Relaxed structures from a DFT study of AlMe3 adsorbed on bare GaP(110)

They can include metastable forms and reference structures, such as a clean host or a free molecule. Learned potentials proposed many of the starting structures, and made any amorphous part.

A slab (AlC3Ga30H9P30), relaxed in r2SCAN+rVV10 with the first 24 atoms held:
73
Lattice="11.5331 0 0 0 10.8735 0 0 0 29" pbc="T T F"
P 1.923 1.507 5
P 5.767 1.509 5
P 9.61 1.507 5
P 1.922 6.945 5.001
P 5.767 6.945 5
P 9.611 6.945 5.001
Ga 0 0.376 5.609
Ga 3.845 0.375 5.609
Ga 7.688 0.375 5.609
Ga 0 5.812 5.609
Ga 3.845 5.813 5.609
Ga 7.689 5.813 5.609
Ga 1.923 2.694 7.054
Ga 5.767 2.695 7.055
Ga 9.611 2.694 7.054
P 0 4.058 7.123
P 3.844 4.06 7.124
P 7.689 4.06 7.124
Ga 1.922 8.131 7.055
Ga 5.767 8.131 7.055
Ga 9.611 8.131 7.055
P 0 9.496 7.125
P 3.844 9.496 7.125
P 7.689 9.496 7.125
Ga 3.831 0.016 9.033
Ga 7.701 0.005 9.04
Ga 11.531 0.003 9.046
P 5.768 1.376 9.046
P 9.614 1.388 9.049
P 1.92 6.806 9.042
P 5.768 6.813 9.037
P 9.616 6.807 9.041
P 1.916 1.395 9.053
Ga 3.848 5.435 9.057
Ga 7.692 5.434 9.057
Ga 11.531 5.425 9.055
P 3.839 9.479 10.921
P 7.701 9.45 10.925
P 11.517 9.476 10.95
Ga 1.925 2.713 11.042
Ga 9.58 2.722 11.024
Ga 5.799 2.765 10.969
P 3.848 4.084 11.014
P 7.699 4.13 10.996
P 11.528 4.066 11.002
Ga 1.911 8.121 11.024
Ga 5.764 8.105 11.034
Ga 9.611 8.066 11.06
Ga 0.007 0.337 12.467
Ga 3.739 0.295 12.465
Ga 7.795 0.271 12.46
Ga 11.519 5.833 12.527
Ga 3.867 5.875 12.529
P 5.777 1.342 12.934
Ga 7.687 5.611 12.881
P 1.901 1.498 13.108
P 9.63 1.486 13.084
P 1.916 6.973 13.094
P 5.779 7.013 13.078
P 9.608 6.951 13.123
H 6.298 4.096 13.867
H 7.992 3.426 14.262
C 7.27 4.237 14.353
H 3.734 3.844 14.503
Al 5.897 2.546 15.057
H 7.212 4.718 15.327
C 4.205 3.462 15.418
H 3.459 2.81 15.882
H 7.896 1.204 15.963
H 4.354 4.315 16.088
C 6.918 1.504 16.348
H 6.382 0.591 16.625
H 7.09 2.068 17.269

A slab (AlC3Ga30H9P30), relaxed in r2SCAN+rVV10 with the first 24 atoms held:
73
Lattice="11.5331 0 0 0 10.8735 0 0 0 29" pbc="T T F"
P 1.923 1.507 5
P 5.767 1.509 5
P 9.61 1.507 5
P 1.922 6.945 5.001
P 5.767 6.945 5
P 9.611 6.945 5.001
Ga 0 0.376 5.609
Ga 3.845 0.375 5.609
Ga 7.688 0.375 5.609
Ga 0 5.812 5.609
Ga 3.845 5.813 5.609
Ga 7.689 5.813 5.609
Ga 1.923 2.694 7.054
Ga 5.767 2.695 7.055
Ga 9.611 2.694 7.054
P 0 4.058 7.123
P 3.844 4.06 7.124
P 7.689 4.06 7.124
Ga 1.922 8.131 7.055
Ga 5.767 8.131 7.055
Ga 9.611 8.131 7.055
P 0 9.496 7.125
P 3.844 9.496 7.125
P 7.689 9.496 7.125
P 1.924 1.37 9.042
P 5.762 1.371 9.041
P 9.61 1.377 9.037
Ga 3.846 5.44 9.046
Ga 7.677 5.441 9.039
Ga 0.013 5.452 9.032
P 5.763 6.824 9.049
P 9.61 6.812 9.046
P 1.928 6.831 9.053
Ga 3.846 10.863 9.057
Ga 7.685 10.871 9.058
Ga 11.53 10.872 9.057
P 0.005 4.042 10.92
P 3.86 4.039 10.949
P 7.677 4.014 10.926
Ga 1.933 2.685 11.025
Ga 9.613 2.668 11.035
Ga 1.919 8.15 11.042
Ga 5.797 8.159 11.024
Ga 9.578 8.202 10.969
P 3.849 9.502 11.002
P 11.529 9.521 11.014
P 7.678 9.567 10.996
Ga 5.766 2.63 11.06
Ga 3.858 0.397 12.527
Ga 11.509 0.438 12.53
Ga 0.105 5.732 12.464
Ga 7.583 5.708 12.46
Ga 3.837 5.773 12.467
Ga 7.689 0.176 12.88
P 9.601 6.779 12.935
P 1.927 1.536 13.094
P 5.769 1.515 13.123
P 9.598 1.576 13.078
P 1.942 6.934 13.108
P 5.747 6.923 13.085
H 9.075 9.532 13.863
H 7.382 8.863 14.261
C 8.105 9.674 14.351
H 0.112 9.28 14.484
Al 9.483 7.988 15.055
H 8.165 10.154 15.325
C 11.175 8.912 15.405
H 0.389 8.27 15.879
H 7.487 6.653 15.974
H 11.022 9.776 16.061
C 8.468 6.951 16.353
H 9.002 6.037 16.63
H 8.303 7.517 17.274

A slab (AlC3Ga30H9P30), relaxed in r2SCAN+rVV10 with the first 24 atoms held:
73
Lattice="11.5331 0 0 0 10.8735 0 0 0 29" pbc="T T F"
P 1.923 1.507 5
P 5.767 1.509 5
P 9.61 1.507 5
P 1.922 6.945 5.001
P 5.767 6.945 5
P 9.611 6.945 5.001
Ga 0 0.376 5.609
Ga 3.845 0.375 5.609
Ga 7.688 0.375 5.609
Ga 0 5.812 5.609
Ga 3.845 5.813 5.609
Ga 7.689 5.813 5.609
Ga 1.923 2.694 7.054
Ga 5.767 2.695 7.055
Ga 9.611 2.694 7.054
P 0 4.058 7.123
P 3.844 4.06 7.124
P 7.689 4.06 7.124
Ga 1.922 8.131 7.055
Ga 5.767 8.131 7.055
Ga 9.611 8.131 7.055
P 0 9.496 7.125
P 3.844 9.496 7.125
P 7.689 9.496 7.125
Ga 0.001 0.009 9.043
Ga 7.688 0.009 9.043
P 1.926 1.38 9.046
P 5.763 1.38 9.046
P 9.611 1.384 9.042
Ga 0.008 5.437 9.044
Ga 3.844 5.435 9.048
Ga 7.681 5.438 9.046
P 1.925 6.819 9.049
P 5.763 6.819 9.049
P 9.611 6.809 9.045
Ga 3.844 10.87 9.054
Ga 9.611 2.667 11.05
P 0.001 4.04 10.954
P 3.845 4.043 10.961
P 7.688 4.04 10.954
Ga 1.912 8.143 11.031
Ga 5.777 8.143 11.031
Ga 9.611 8.179 10.983
P 0.005 9.526 10.963
P 3.844 9.498 10.989
P 7.684 9.527 10.963
Ga 1.925 2.669 11.052
Ga 5.765 2.669 11.052
Ga 3.844 0.379 12.52
Ga 0.073 5.759 12.483
Ga 3.845 5.789 12.472
Ga 7.616 5.759 12.484
Ga 0.004 0.299 12.645
Ga 7.684 0.298 12.647
P 9.611 6.85 12.988
P 1.928 1.514 13.113
P 5.76 1.514 13.113
P 9.611 1.522 13.084
P 1.94 6.942 13.1
P 5.749 6.942 13.1
H 7.806 9.336 13.674
H 11.419 9.339 13.68
C 7.996 9.469 14.754
C 11.226 9.465 14.76
H 8.263 10.5 15.009
H 10.965 10.497 15.019
Al 9.609 8.31 15.064
H 7.058 9.214 15.25
H 0.628 9.203 15.256
H 8.713 6.387 16.526
H 10.475 6.365 16.517
C 9.602 7.025 16.541
H 9.613 7.532 17.511

A slab (AlC3Ga30H9P30), relaxed in r2SCAN+rVV10 with the first 24 atoms held:
73
Lattice="11.5331 0 0 0 10.8735 0 0 0 29" pbc="T T F"
P 1.923 1.507 5
P 5.767 1.509 5
P 9.61 1.507 5
P 1.922 6.945 5.001
P 5.767 6.945 5
P 9.611 6.945 5.001
Ga 0 0.376 5.609
Ga 3.845 0.375 5.609
Ga 7.688 0.375 5.609
Ga 0 5.812 5.609
Ga 3.845 5.813 5.609
Ga 7.689 5.813 5.609
Ga 1.923 2.694 7.054
Ga 5.767 2.695 7.055
Ga 9.611 2.694 7.054
P 0 4.058 7.123
P 3.844 4.06 7.124
P 7.689 4.06 7.124
Ga 1.922 8.131 7.055
Ga 5.767 8.131 7.055
Ga 9.611 8.131 7.055
P 0 9.496 7.125
P 3.844 9.496 7.125
P 7.689 9.496 7.125
P 1.921 1.377 9.037
P 5.768 1.37 9.042
P 9.606 1.37 9.04
Ga 7.691 5.439 9.046
Ga 11.521 5.44 9.038
Ga 3.858 5.453 9.033
P 1.921 6.812 9.046
P 9.608 6.824 9.049
P 5.773 6.831 9.053
Ga 3.841 10.871 9.057
Ga 7.69 10.863 9.057
Ga 11.529 10.871 9.058
P 3.849 4.043 10.921
P 7.705 4.039 10.95
P 11.52 4.013 10.924
Ga 1.924 2.668 11.034
Ga 5.778 2.685 11.024
Ga 1.888 8.201 10.969
Ga 5.763 8.15 11.042
Ga 9.641 8.159 11.024
P 3.84 9.52 11.014
P 7.694 9.502 11.002
P 11.522 9.567 10.997
Ga 9.611 2.628 11.06
Ga 3.821 0.439 12.528
Ga 7.704 0.396 12.527
Ga 3.948 5.732 12.466
Ga 11.425 5.707 12.458
Ga 7.68 5.773 12.467
Ga 0.003 0.173 12.882
P 1.909 6.778 12.934
P 5.772 1.536 13.093
P 9.615 1.513 13.124
P 1.91 1.576 13.078
P 5.785 6.935 13.109
P 9.591 6.923 13.084
H 1.393 9.532 13.878
H 11.229 8.862 14.258
C 0.417 9.673 14.355
H 3.944 9.271 14.55
Al 1.772 7.969 15.064
H 0.468 10.152 15.331
C 3.469 8.865 15.452
H 11.284 6.638 15.939
H 4.208 8.195 15.899
H 3.323 9.7 16.146
C 0.73 6.923 16.334
H 1.254 6.002 16.606
H 0.557 7.479 17.26

The free adsorbate (AlC3H9), relaxed in r2SCAN+rVV10:
13
AlC3H9
Al 0.003 -0.001 0.003
C -1.199 1.243 -0.903
H -0.803 1.562 -1.872
H -1.313 2.159 -0.313
H -2.202 0.844 -1.067
C -0.719 -1.605 0.852
H 0.035 -2.227 1.338
H -1.244 -2.233 0.124
H -1.468 -1.346 1.608
C 1.922 0.361 0.055
H 2.352 0.168 1.043
H 2.451 -0.307 -0.634
H 2.184 1.381 -0.232
